Relaxed structures from a DFT study of Ca on B's site at the intrinsic stacking fault on (111) in BN (F-43m)

They can include metastable forms and reference structures, such as a clean host or a free molecule. Learned potentials proposed many of the starting structures, and made any amorphous part.

A guest at one site (B131CaN132, charge -1), relaxed in r2SCAN:
264
Lattice="7.6573 -4.4209 0 0 8.8419 0 0 0 22.9619" pbc="T T T"
N 3.83 -2.211 1.549
N 6.382 -2.211 1.549
N 0.001 -0.001 1.549
N 2.553 0 1.55
N 5.106 -0.001 1.549
N 1.277 2.21 1.55
N 3.829 2.21 1.55
N 6.382 2.21 1.549
N 0.001 4.42 1.549
N 2.553 4.421 1.549
N 5.105 4.42 1.549
N 1.277 6.631 1.549
B 5.106 -2.948 2.069
B 1.277 -0.737 2.07
B 3.829 -0.737 2.07
B 6.382 -0.738 2.069
B 0.001 1.473 2.07
B 2.553 1.473 2.07
B 5.105 1.473 2.07
B 1.277 3.683 2.07
B 3.829 3.683 2.07
B 6.381 3.683 2.069
B 0.001 5.894 2.069
B 2.553 5.895 2.069
N 5.106 -2.948 3.624
N 1.277 -0.737 3.625
N 3.829 -0.737 3.625
N 6.382 -0.738 3.625
N 0.002 1.473 3.625
N 2.553 1.473 3.627
N 5.105 1.473 3.625
N 1.278 3.683 3.625
N 3.829 3.683 3.625
N 6.381 3.683 3.625
N 0.001 5.894 3.624
N 2.553 5.895 3.625
B 6.382 -3.684 4.147
B 2.553 -1.473 4.148
B 5.105 -1.474 4.147
B 1.278 0.737 4.15
B 3.829 0.737 4.15
B 6.382 0.736 4.147
B 0.002 2.946 4.148
B 2.553 2.946 4.15
B 5.105 2.946 4.148
B 1.277 5.157 4.146
B 3.829 5.157 4.146
B 0.001 7.368 4.147
N 6.383 -3.684 5.698
N 2.553 -1.473 5.702
N 5.105 -1.474 5.698
N 1.278 0.737 5.704
N 3.829 0.737 5.704
N 6.381 0.737 5.698
N 0.002 2.946 5.702
N 2.553 2.946 5.704
N 5.105 2.946 5.702
N 1.277 5.156 5.698
N 3.83 5.156 5.698
N 0.002 7.368 5.698
B 6.38 -2.209 6.222
B 0.001 0 6.225
B 2.553 0.002 6.233
B 5.106 0 6.225
B 7.656 0 6.222
B 1.279 2.209 6.233
B 3.827 2.209 6.233
B 6.383 2.212 6.222
B 2.553 4.421 6.225
B 5.108 4.421 6.222
B 1.278 6.629 6.222
B 3.829 6.629 6.222
N 6.377 -2.208 7.769
N 2.553 0 7.788
N 5.107 -0.001 7.774
N 7.653 0.002 7.769
N 1.277 2.21 7.788
N 3.83 2.21 7.788
N 6.386 2.213 7.769
N 2.553 4.422 7.774
N 5.111 4.423 7.769
N 1.278 6.626 7.769
N 3.829 6.626 7.769
N 0 8.841 7.774
B 5.106 -2.948 8.296
B 7.649 -2.944 8.298
B 3.831 -0.747 8.298
B 6.38 -0.736 8.301
B 2.553 1.473 8.346
B 5.115 1.477 8.298
B 1.269 3.69 8.298
B 3.838 3.69 8.298
B 6.384 3.685 8.301
B 0.001 5.894 8.296
B 2.553 5.892 8.301
B 1.276 8.095 8.298
N 5.106 -2.948 9.848
N 7.63 -2.942 9.832
N 3.839 -0.765 9.832
N 5.134 1.479 9.832
N 1.258 3.706 9.832
N 3.849 3.706 9.832
N 0.001 5.894 9.848
N 1.268 8.077 9.832
N 6.383 -0.738 9.859
N 2.553 1.473 9.92
N 6.38 3.683 9.859
N 2.553 5.896 9.859
B 2.553 -1.47 10.38
B 5.119 -1.49 10.389
B 1.192 0.687 10.38
B 3.915 0.687 10.38
B 6.402 0.733 10.389
B 0.005 2.945 10.38
B 5.102 2.945 10.38
B 7.645 2.931 10.389
B 2.553 3.045 10.38
B 1.27 5.177 10.389
B 3.837 5.177 10.389
B 6.362 5.154 10.389
N 0.934 0.538 11.821
N 4.173 0.538 11.821
N 2.553 3.344 11.821
N 5.159 -1.531 11.972
N 2.553 -1.447 11.954
N 6.458 0.719 11.972
N 0.025 2.933 11.954
N 5.082 2.933 11.954
N 7.605 2.89 11.972
N 6.306 5.14 11.972
N 1.254 5.232 11.972
N 3.853 5.232 11.972
B 7.594 -3 12.467
B 5.106 -2.948 12.504
B 3.907 -0.767 12.467
B 6.413 -0.755 12.492
B 5.17 1.42 12.467
Ca 2.554 1.474 12.48
B 6.351 3.666 12.492
B 1.291 3.766 12.467
B 3.816 3.766 12.467
B 0.001 5.894 12.504
B 2.553 5.93 12.492
B 1.199 8.075 12.467
N 5.106 -2.948 14.095
N 1.273 -0.73 14.084
N 3.834 -0.73 14.084
N 6.389 -0.742 14.081
N 0.005 1.466 14.084
N 5.102 1.466 14.084
N 1.286 3.684 14.084
N 3.821 3.684 14.084
N 6.374 3.679 14.081
N 0.001 5.894 14.095
N 2.553 5.903 14.081
N 2.553 1.473 14.467
B 2.553 -1.466 14.594
B 5.108 -1.472 14.608
B 6.381 0.733 14.608
B 0.008 2.943 14.594
B 5.098 2.943 14.594
B 7.656 2.949 14.608
B 1.28 5.158 14.608
B 3.826 5.158 14.608
B 6.383 5.154 14.608
B 1.281 0.739 14.69
B 3.825 0.739 14.69
B 2.553 2.942 14.69
N 2.553 -1.47 16.18
N 5.111 -1.475 16.185
N 6.385 0.732 16.185
N 0.005 2.945 16.18
N 5.102 2.945 16.18
N 7.653 2.946 16.185
N 1.279 5.162 16.185
N 3.827 5.162 16.185
N 6.378 5.153 16.185
N 1.243 0.717 16.25
N 3.863 0.717 16.25
N 2.553 2.986 16.25
B 3.831 -2.208 16.695
B 6.384 -2.214 16.695
B 2.553 -0.005 16.726
B 5.119 -0.008 16.726
B 1.273 2.212 16.726
B 3.834 2.212 16.726
B 6.38 2.207 16.695
B 0.005 4.42 16.695
B 2.553 4.436 16.726
B 5.102 4.42 16.695
B 7.645 4.413 16.726
B 1.276 6.634 16.695
N 3.83 -2.208 18.271
N 6.384 -2.213 18.271
N 2.553 -0.005 18.288
N 5.117 -0.007 18.289
N 1.274 2.212 18.288
N 3.833 2.212 18.288
N 6.38 2.208 18.271
N 0.003 4.42 18.271
N 2.553 4.434 18.289
N 5.103 4.42 18.271
N 7.647 4.414 18.289
N 1.276 6.633 18.271
B 5.106 -2.948 18.783
B 7.655 -2.95 18.794
B 3.833 -0.739 18.794
B 6.387 -0.74 18.792
B 2.553 1.473 18.796
B 5.109 1.471 18.794
B 1.277 3.688 18.794
B 3.829 3.688 18.794
B 6.377 3.681 18.792
B 0.001 5.894 18.783
B 2.553 5.9 18.792
B 1.273 8.103 18.794
N 5.106 -2.948 20.353
N 7.656 -2.949 20.359
N 3.831 -0.738 20.359
N 6.386 -0.74 20.358
N 2.553 1.473 20.359
N 5.107 1.472 20.359
N 1.277 3.685 20.359
N 3.83 3.685 20.359
N 6.378 3.681 20.358
N 0.001 5.894 20.353
N 2.553 5.899 20.358
N 1.276 8.104 20.359
B 2.553 -1.473 20.874
B 5.107 -1.475 20.872
B 1.276 0.736 20.873
B 3.83 0.736 20.873
B 6.383 0.735 20.872
B 0.002 2.946 20.874
B 2.553 2.948 20.873
B 5.105 2.946 20.874
B 1.277 5.159 20.872
B 3.829 5.159 20.872
B 6.38 5.156 20.872
B -0.001 7.367 20.872
N 2.553 -1.473 22.436
N 5.106 -1.475 22.434
N 1.277 0.736 22.435
N 3.83 0.736 22.435
N 6.383 0.736 22.434
N 0.002 2.946 22.436
N 2.553 2.947 22.435
N 5.105 2.946 22.436
N 1.277 5.158 22.434
N 3.83 5.158 22.434
N 6.381 5.157 22.434
N 0 7.367 22.434
B 3.83 -2.211 22.952
B 6.382 -2.211 22.952
B 0 -0.001 22.952
B 2.553 0 22.953
B 5.106 -0.001 22.952
B 1.277 2.21 22.953
B 3.829 2.21 22.953
B 6.382 2.21 22.952
B 0.001 4.42 22.952
B 2.553 4.421 22.952
B 5.105 4.42 22.952
B 1.277 6.631 22.952

A guest at one site (B131CaN132, charge -1), relaxed in r2SCAN:
264
Lattice="7.6573 -4.4209 0 0 8.8419 0 0 0 22.9619" pbc="T T T"
N 3.829 -2.21 1.539
N 6.382 -2.211 1.54
N 0.001 0 1.538
N 2.552 0 1.538
N 5.105 0 1.539
N 1.277 2.21 1.538
N 3.829 2.21 1.54
N 6.382 2.21 1.539
N 0.001 4.421 1.539
N 2.553 4.421 1.539
N 5.106 4.421 1.539
N 1.277 6.632 1.54
B 5.105 -2.947 2.061
B 1.277 -0.736 2.061
B 3.828 -0.736 2.059
B 6.382 -0.737 2.061
B 0.001 1.473 2.061
B 2.553 1.473 2.061
B 5.106 1.474 2.061
B 1.277 3.683 2.059
B 3.829 3.684 2.061
B 6.383 3.685 2.059
B 0 5.894 2.061
B 2.553 5.894 2.061
N 5.105 -2.947 3.613
N 1.277 -0.736 3.615
N 3.827 -0.735 3.609
N 6.381 -0.736 3.613
N 0.001 1.473 3.615
N 2.552 1.473 3.615
N 5.106 1.474 3.613
N 1.277 3.681 3.609
N 3.83 3.685 3.613
N 6.384 3.686 3.609
N 0.001 5.894 3.613
N 2.553 5.894 3.613
B 6.383 -3.684 4.137
B 2.552 -1.473 4.137
B 5.099 -1.47 4.133
B 1.277 0.737 4.143
B 3.828 0.737 4.137
B 6.382 0.737 4.139
B 0.001 2.946 4.137
B 2.553 2.946 4.137
B 5.112 2.951 4.133
B 1.277 5.151 4.133
B 3.829 5.158 4.139
B 0.001 7.369 4.137
N 6.381 -3.681 5.686
N 5.093 -1.466 5.676
N 7.655 -1.475 5.686
N 1.277 0.737 5.697
N 3.83 0.74 5.686
N 6.382 0.737 5.692
N 2.556 2.946 5.686
N 5.118 2.955 5.676
N 1.277 5.143 5.676
N 3.829 5.158 5.692
N 0.003 7.367 5.686
N 2.551 7.367 5.686
B 6.362 -2.199 6.196
B 0.002 0.001 6.224
B 2.552 0.001 6.224
B 5.099 0.005 6.214
B 7.656 -0.008 6.214
B 1.277 2.209 6.224
B 3.849 2.222 6.196
B 6.389 2.213 6.214
B 2.555 4.413 6.214
B 5.112 4.426 6.214
B 1.277 6.609 6.196
B 3.821 6.634 6.214
N 6.338 -2.185 7.716
N 3.873 2.235 7.716
N 1.277 6.581 7.716
N 2.556 -0.002 7.778
N 5.097 0.012 7.77
N 7.652 -0.013 7.77
N 1.277 2.214 7.778
N 6.396 2.211 7.77
N 2.559 4.408 7.77
N 5.113 4.433 7.77
N 7.655 4.419 7.778
N 3.815 6.632 7.77
B 5.085 -2.932 8.291
B 7.594 -2.911 8.28
B 3.818 -0.73 8.303
B 6.359 -0.727 8.291
B 2.617 1.51 8.28
B 5.126 1.489 8.291
B 1.277 3.671 8.303
B 3.852 3.694 8.291
B 6.393 3.691 8.303
B 0.003 5.869 8.291
B 2.55 5.869 8.291
B 1.277 8.032 8.28
N 7.353 -2.772 9.731
N 2.857 1.649 9.732
N 1.277 7.754 9.731
N 3.809 -0.725 9.861
N 6.331 -0.69 9.866
N 7.643 1.406 9.866
N 5.171 1.494 9.866
N 1.277 3.66 9.861
N 3.88 3.731 9.866
N 6.402 3.696 9.861
N 2.568 5.827 9.866
N 5.04 5.915 9.866
B 6.326 -3.631 10.36
B 5.075 -1.456 10.391
B 7.584 -1.452 10.36
B 6.382 0.737 10.389
B 3.885 0.79 10.36
B 2.627 2.969 10.36
B 5.136 2.965 10.391
B 1.277 5.122 10.391
B 3.829 5.158 10.389
B 0.019 7.294 10.36
B 2.535 7.294 10.36
Ca 1.277 0.737 10.47
N 6.389 -3.677 11.987
N 5.099 -1.47 11.981
N 7.655 -1.483 11.987
N 3.822 0.744 11.987
N 6.382 0.737 11.985
N 2.556 2.937 11.987
N 5.112 2.951 11.981
N 1.277 5.15 11.981
N 3.829 5.158 11.985
N 0.011 7.371 11.987
N 2.543 7.371 11.987
N 1.277 0.737 12.42
B 5.106 -2.946 12.509
B 3.822 -0.733 12.502
B 6.381 -0.738 12.509
B 5.105 1.475 12.509
B 1.277 3.676 12.502
B 3.83 3.683 12.509
B 6.389 3.688 12.502
B 0.002 5.895 12.509
B 2.552 5.895 12.509
B 7.656 -2.946 12.612
B 2.555 1.475 12.612
B 1.277 8.103 12.612
N 5.099 -2.944 14.1
N 3.823 -0.733 14.102
N 6.376 -0.733 14.1
N 5.112 1.477 14.1
N 1.277 3.677 14.102
N 3.835 3.688 14.1
N 6.388 3.688 14.102
N 0 5.887 14.1
N 2.554 5.887 14.1
N 7.618 -2.924 14.18
N 2.593 1.497 14.18
N 1.277 8.059 14.18
B 5.1 -1.47 14.615
B 7.647 -1.465 14.642
B 3.842 0.742 14.642
B 6.382 0.737 14.614
B 7.656 2.933 14.642
B 2.564 2.956 14.642
B 5.111 2.951 14.615
B 1.277 5.151 14.615
B 3.829 5.158 14.614
B 6.369 5.163 14.642
B 2.555 7.354 14.642
B 1.277 0.737 14.651
N 5.106 -1.474 16.19
N 1.277 0.737 16.212
N 3.839 0.733 16.205
N 6.382 0.737 16.19
N 5.105 2.947 16.19
N 7.65 2.941 16.205
N -0.001 2.957 16.205
N 2.554 2.957 16.205
N 1.277 5.158 16.19
N 3.829 5.158 16.19
N 6.372 5.154 16.205
N 2.561 7.362 16.205
B 3.833 -2.213 16.71
B 6.38 -2.209 16.71
B 2.557 -0.002 16.715
B 5.109 -0.002 16.71
B 1.277 2.215 16.715
B 3.831 2.212 16.71
B 6.378 2.208 16.71
B 0 4.425 16.71
B 2.553 4.425 16.71
B 5.102 4.419 16.71
B 7.654 4.419 16.715
B 1.277 6.629 16.71
N 3.832 -2.212 18.276
N 6.381 -2.21 18.275
N 2.555 -0.001 18.278
N 5.108 -0.002 18.276
N 1.277 2.213 18.278
N 3.83 2.211 18.275
N 6.379 2.209 18.276
N 0.001 4.424 18.276
N 2.553 4.424 18.276
N 5.103 4.419 18.276
N 7.656 4.42 18.278
N 1.277 6.631 18.275
B 5.106 -2.948 18.79
B 1.277 -0.737 18.79
B 3.831 -0.738 18.79
B 6.383 -0.736 18.79
B 0 1.474 18.79
B 2.554 1.474 18.79
B 5.105 1.473 18.79
B 1.277 3.686 18.79
B 3.828 3.684 18.79
B 6.38 3.683 18.79
B 0 5.895 18.79
B 2.554 5.895 18.79
N 5.106 -2.948 20.352
N 1.277 -0.737 20.352
N 3.83 -0.737 20.352
N 6.382 -0.737 20.352
N 0 1.474 20.352
N 2.553 1.474 20.352
N 5.105 1.473 20.352
N 1.277 3.685 20.352
N 3.829 3.684 20.352
N 6.381 3.684 20.352
N 0 5.895 20.352
N 2.553 5.895 20.352
B 6.382 -3.684 20.869
B 2.553 -1.474 20.869
B 5.106 -1.474 20.869
B 1.277 0.737 20.868
B 3.829 0.737 20.869
B 6.382 0.737 20.869
B 0.001 2.948 20.869
B 2.553 2.948 20.869
B 5.105 2.947 20.869
B 1.277 5.158 20.869
B 3.829 5.158 20.869
B 0 7.368 20.869
N 6.382 -3.684 22.427
N 2.553 -1.474 22.427
N 5.106 -1.474 22.427
N 1.277 0.737 22.426
N 3.829 0.737 22.427
N 6.382 0.737 22.427
N 0.001 2.947 22.427
N 2.553 2.947 22.427
N 5.105 2.947 22.427
N 1.277 5.158 22.427
N 3.829 5.158 22.427
N 0.001 7.368 22.427
B 3.829 -2.211 22.946
B 6.382 -2.211 22.946
B 0.001 0 22.946
B 2.553 0 22.946
B 5.106 0 22.946
B 1.277 2.21 22.946
B 3.829 2.21 22.946
B 6.382 2.21 22.946
B 0.001 4.421 22.946
B 2.553 4.421 22.946
B 5.105 4.421 22.946
B 1.277 6.632 22.946

A guest at one site (B131CaN132, charge -1), relaxed in r2SCAN:
264
Lattice="7.6573 -4.4209 0 0 8.8419 0 0 0 22.9619" pbc="T T T"
N 3.83 -2.212 1.557
N 6.382 -2.212 1.558
N 0 -0.001 1.557
N 2.553 -0.001 1.557
N 5.106 -0.001 1.557
N 1.277 2.21 1.557
N 3.829 2.209 1.558
N 6.381 2.209 1.557
N 0 4.421 1.557
N 2.553 4.421 1.557
N 5.105 4.42 1.557
N 1.277 6.631 1.558
B 5.106 -2.948 2.075
B 1.277 -0.737 2.075
B 3.83 -0.738 2.074
B 6.382 -0.738 2.075
B 0.001 1.473 2.075
B 2.553 1.473 2.075
B 5.105 1.473 2.075
B 1.277 3.684 2.074
B 3.829 3.683 2.075
B 6.381 3.683 2.074
B 0 5.894 2.075
B 2.553 5.894 2.075
N 5.106 -2.948 3.633
N 1.277 -0.737 3.634
N 3.829 -0.738 3.633
N 6.382 -0.738 3.633
N 0.001 1.473 3.634
N 2.553 1.473 3.634
N 5.105 1.473 3.633
N 1.277 3.684 3.633
N 3.829 3.683 3.633
N 6.381 3.683 3.633
N 0 5.894 3.633
N 2.553 5.894 3.633
B 6.382 -3.685 4.154
B 2.553 -1.474 4.154
B 5.106 -1.475 4.153
B 1.277 0.736 4.154
B 3.829 0.736 4.154
B 6.382 0.736 4.153
B 0.001 2.946 4.154
B 2.553 2.946 4.154
B 5.105 2.946 4.153
B 1.277 5.158 4.153
B 3.829 5.157 4.153
B 0.001 7.368 4.154
N 6.382 -3.685 5.709
N 2.553 -1.474 5.709
N 5.106 -1.475 5.709
N 1.277 0.736 5.71
N 3.829 0.736 5.709
N 6.382 0.736 5.707
N 0.001 2.946 5.709
N 2.553 2.946 5.709
N 5.105 2.946 5.709
N 1.277 5.158 5.709
N 3.829 5.157 5.707
N 0.001 7.368 5.709
B 3.829 -2.211 6.23
B 6.383 -2.212 6.232
B 0.001 0 6.234
B 2.552 0 6.234
B 5.105 -0.001 6.23
B 1.277 2.209 6.234
B 3.828 2.209 6.232
B 6.382 2.21 6.23
B 0 4.42 6.23
B 2.553 4.42 6.23
B 5.105 4.42 6.23
B 1.277 6.632 6.232
N 6.383 -2.212 7.786
N 0.001 0 7.788
N 2.552 0 7.788
N 5.105 0 7.781
N 1.277 2.209 7.788
N 3.828 2.209 7.786
N 6.382 2.209 7.781
N 0 4.42 7.781
N 2.553 4.42 7.781
N 5.105 4.421 7.781
N 1.277 6.632 7.786
N 3.829 6.63 7.781
B 5.104 -2.947 8.306
B 1.277 -0.735 8.317
B 3.83 -0.738 8.306
B 6.38 -0.737 8.306
B 0.003 1.472 8.317
B 2.551 1.472 8.317
B 5.106 1.474 8.306
B 1.277 3.685 8.306
B 3.831 3.684 8.306
B 6.381 3.683 8.306
B 0.001 5.892 8.306
B 2.553 5.892 8.306
N 5.102 -2.947 9.854
N 1.277 -0.737 9.871
N 3.833 -0.74 9.852
N 6.379 -0.735 9.854
N 0.001 1.473 9.871
N 2.553 1.473 9.871
N 5.109 1.474 9.854
N 1.277 3.688 9.852
N 3.832 3.686 9.854
N 6.378 3.681 9.852
N 0 5.89 9.854
N 2.553 5.89 9.854
B 5.106 -1.475 10.389
B 7.656 -1.464 10.385
B 1.277 0.736 10.431
B 3.839 0.733 10.385
B 6.382 0.736 10.386
B 5.105 2.946 10.389
B 7.65 2.94 10.385
B 2.555 2.957 10.385
B 1.277 5.157 10.389
B 3.829 5.157 10.386
B 6.372 5.153 10.385
B 2.561 7.361 10.385
N 7.649 -1.445 11.93
N 3.859 0.729 11.931
N 6.382 0.736 11.949
N 7.637 2.924 11.93
N 2.562 2.976 11.93
N 3.829 5.157 11.949
N 6.352 5.15 11.93
N 2.574 7.345 11.93
N 5.104 -1.474 11.959
N 1.277 0.736 12.018
N 5.106 2.947 11.959
N 1.277 5.156 11.959
B 7.571 -2.898 12.481
B 3.826 -0.736 12.483
B 6.369 -0.721 12.493
B 2.64 1.523 12.481
B 5.126 1.476 12.493
B 7.65 1.454 12.493
B 1.277 3.68 12.483
B 3.842 3.7 12.493
B 6.385 3.685 12.483
B 2.561 5.874 12.493
B 5.085 5.897 12.493
B 1.277 8.004 12.481
N 7.313 -2.749 13.921
N 2.898 1.672 13.921
N 1.277 7.706 13.921
N 3.806 -0.724 14.055
N 6.33 -0.681 14.076
N 7.634 1.399 14.076
N 5.181 1.49 14.076
N 1.277 3.656 14.055
N 3.881 3.74 14.076
N 6.405 3.697 14.055
N 2.576 5.82 14.076
N 5.03 5.91 14.076
B 6.317 -3.636 14.566
B 5.074 -1.456 14.591
B 7.583 -1.443 14.566
Ca 1.277 0.736 14.56
B 6.382 0.736 14.604
B 3.893 0.785 14.566
B 2.627 2.978 14.566
B 5.137 2.965 14.591
B 1.277 5.12 14.591
B 3.829 5.157 14.604
B 0.011 7.287 14.566
B 2.543 7.287 14.566
N 6.385 -3.674 16.169
N 5.093 -1.467 16.169
N 7.65 -1.483 16.169
N 3.826 0.747 16.169
N 6.382 0.736 16.181
N 2.561 2.938 16.169
N 5.117 2.954 16.169
N 1.277 5.143 16.169
N 3.829 5.157 16.181
N 0.012 7.365 16.169
N 2.542 7.365 16.169
N 1.277 0.736 16.548
B 6.379 -2.209 16.686
B 5.099 0.004 16.69
B 3.832 2.212 16.686
B 6.389 2.213 16.69
B 0 4.413 16.69
B 2.554 4.413 16.69
B 5.112 4.425 16.69
B 1.277 6.627 16.686
B 3.822 6.634 16.69
B 0.008 0.004 16.769
B 2.545 0.004 16.769
B 1.277 2.201 16.769
N 3.831 -2.212 18.27
N 6.38 -2.21 18.268
N 2.586 -0.02 18.331
N 5.107 -0.002 18.27
N 1.277 2.248 18.331
N 3.831 2.211 18.268
N 6.38 2.209 18.27
N 0.001 4.422 18.27
N 2.553 4.422 18.27
N 5.104 4.419 18.27
N 7.624 4.401 18.331
N 1.277 6.629 18.268
B 7.653 -2.945 18.808
B 3.841 -0.744 18.809
B 6.383 -0.737 18.781
B 2.558 1.476 18.808
B 5.105 1.471 18.781
B 7.656 1.474 18.781
B 1.277 3.697 18.809
B 3.828 3.684 18.781
B 6.37 3.676 18.809
B 2.554 5.895 18.781
B 5.105 5.892 18.781
B 1.277 8.098 18.808
N 7.654 -2.946 20.37
N 3.84 -0.744 20.373
N 6.383 -0.737 20.356
N 2.557 1.475 20.37
N 5.105 1.471 20.356
N 1.277 3.696 20.373
N 3.828 3.683 20.356
N 6.371 3.677 20.373
N 0 5.895 20.356
N 2.554 5.895 20.356
N 5.106 5.892 20.356
N 1.277 8.1 20.37
B 2.556 -1.476 20.878
B 5.11 -1.477 20.877
B 1.277 0.736 20.879
B 3.833 0.734 20.878
B 6.382 0.736 20.869
B 5.101 2.944 20.877
B 7.654 2.944 20.878
B 0 2.951 20.878
B 2.553 2.951 20.878
B 1.277 5.162 20.877
B 3.829 5.157 20.869
B 6.378 5.155 20.878
N 2.554 -1.475 22.443
N 5.109 -1.476 22.442
N 1.277 0.736 22.443
N 3.831 0.736 22.443
N 6.382 0.736 22.438
N 0 2.948 22.443
N 2.553 2.948 22.443
N 5.102 2.945 22.442
N 1.277 5.161 22.442
N 3.829 5.157 22.438
N 6.38 5.156 22.443
N -0.001 7.367 22.443
B 3.831 -2.212 22.956
B 6.382 -2.212 22.958
B 2.554 -0.001 22.957
B 5.107 -0.001 22.956
B 1.277 2.211 22.957
B 3.829 2.209 22.958
B 6.38 2.209 22.956
B 0.001 4.422 22.956
B 2.553 4.422 22.956
B 5.104 4.419 22.956
B 1.277 6.631 22.958
B 0 8.841 22.957
